Relaxed point defects in Mo2Si5WGe (Cmmm)

Each is one defect in a periodic cell, named by the atoms that it adds and removes. Nearby atoms may have rearranged, and its site needn't be the most stable one. Unless it was free, the lattice is the bulk crystal's, which may come from another functional.

One interstitial H atom (Ge4HMo8Si20W4), relaxed in r2SCAN with the lattice free:
37
Lattice="-4.5786 0.0005 -4.5783 -4.5729 0.0009 4.5725 -2.2897 11.8117 -0.0009" pbc="T T T"
Si -6.99 10.477 -2.393
Si -4.615 1.3 -2.306
Si -6.896 2.613 -2.296
W -4.606 3.9 -2.296
Si -6.895 5.177 -2.298
Si -4.611 6.606 -2.293
W -6.897 7.901 -2.299
Si -4.589 9.166 -2.314
Mo -4.602 11.805 -2.3
H -5.756 10.918 -1.162
Si -6.891 1.285 -0.009
Si -2.307 1.296 0.002
Si -9.177 2.597 -0.015
Si -4.604 2.596 -0.009
Mo -6.893 3.871 -0.012
Mo -2.317 3.87 -0.007
Ge -9.182 5.209 -0.012
Ge -4.607 5.207 -0.009
Ge -6.89 6.575 -0.014
Ge -2.322 6.573 -0.003
Mo -9.18 7.917 -0.01
Mo -4.604 7.93 -0.007
Si -6.912 9.183 0.009
Si -2.289 9.179 -0.036
Si -9.18 10.519 -0.011
Mo -6.898 11.805 -0.005
Mo -2.317 11.8 -0.008
Si -4.514 10.483 0.084
Si -4.604 1.288 2.278
Si -6.891 2.614 2.277
W -4.602 3.9 2.279
Si -6.892 5.178 2.277
Si -4.599 6.603 2.275
W -6.894 7.887 2.276
Si -4.631 9.162 2.306
Si -6.893 10.517 2.277
Mo -4.604 11.801 2.28
